Relaxed surfaces of YTiO3 (Pnma)

Miller indices refer to the conventional cell with roughly a = 5.7 Å, b = 7.6 Å, c = 5.3 Å. A slab's termination, or an adsorbate's site, needn't be the most stable one. Unless it was free, the lattice is the bulk crystal's, which may come from another functional.

A (100) slab with O added as an adsorbate (25 O, 8 Ti and 8 Y atoms, net moment 6 μB), relaxed in r2SCAN with the first 28 atoms held:
41
Lattice="5.3047 0 0 0 7.5965 0 0 0 26.0625" pbc="T T F"
O 0.881 3.982 6.628
O 0.881 7.413 6.628
Y 5.304 1.899 7.208
O 3.22 5.697 7.152
Ti 2.505 3.911 7.488
Ti 2.505 7.484 7.488
O 2.116 1.899 7.746
Y 5.3 5.697 7.814
O 4.285 0.427 8.615
O 4.285 3.372 8.615
O 1.727 4.2 9.293
O 1.727 7.194 9.293
Y 2.852 1.899 9.896
O 4.695 5.697 10.048
Ti 0.036 3.807 10.345
Ti 0.036 7.587 10.345
O 0.678 1.899 10.564
Y 2.568 5.697 10.804
O 3.721 0.428 11.472
O 3.721 3.37 11.472
O 1.069 4.226 12.091
O 1.069 7.169 12.091
Y 5.221 1.899 12.759
O 3.33 5.697 12.998
Ti 2.688 0.009 13.217
Ti 2.688 3.789 13.217
O 2.042 1.899 13.514
Y 0.2 5.697 13.666
O 4.272 0.449 14.177
O 4.353 3.397 14.2
O 1.652 4.258 14.866
O 1.654 7.139 14.853
O 4.782 5.677 15.726
Y 2.756 1.817 15.76
Ti 5.19 3.636 16
O 0.605 1.879 16.245
Ti 0.078 7.511 16.316
Y 2.677 5.72 16.442
O 3.669 0.177 16.889
O 3.572 3.592 16.876
O 1.083 6.811 17.526

A (100) slab (24 O, 8 Ti and 8 Y atoms, net moment 8 μB), relaxed in r2SCAN with the first 28 atoms held:
40
Lattice="5.3047 0 0 0 7.5965 0 0 0 26.0625" pbc="T T F"
O 0.881 3.982 6.628
O 0.881 7.413 6.628
Y 5.304 1.899 7.208
O 3.22 5.697 7.152
Ti 2.505 3.911 7.488
Ti 2.505 7.484 7.488
O 2.116 1.899 7.746
Y 5.3 5.697 7.814
O 4.285 0.427 8.615
O 4.285 3.372 8.615
O 1.727 4.2 9.293
O 1.727 7.194 9.293
Y 2.852 1.899 9.896
O 4.695 5.697 10.048
Ti 0.036 3.807 10.345
Ti 0.036 7.587 10.345
O 0.678 1.899 10.564
Y 2.568 5.697 10.804
O 3.721 0.428 11.472
O 3.721 3.37 11.472
O 1.069 4.226 12.091
O 1.069 7.169 12.091
Y 5.221 1.899 12.759
O 3.33 5.697 12.998
Ti 2.688 0.009 13.217
Ti 2.688 3.789 13.217
O 2.042 1.899 13.514
Y 0.2 5.697 13.666
O 4.381 0.403 14.271
O 4.38 3.398 14.27
O 1.632 4.223 14.949
O 1.635 7.168 14.948
Y 2.652 1.897 15.748
O 4.77 5.696 15.817
Ti 5.16 0.11 16.075
Ti 5.162 3.684 16.074
O 0.571 1.897 16.411
Y 2.654 5.696 16.354
O 3.535 0.183 16.937
O 3.536 3.614 16.934
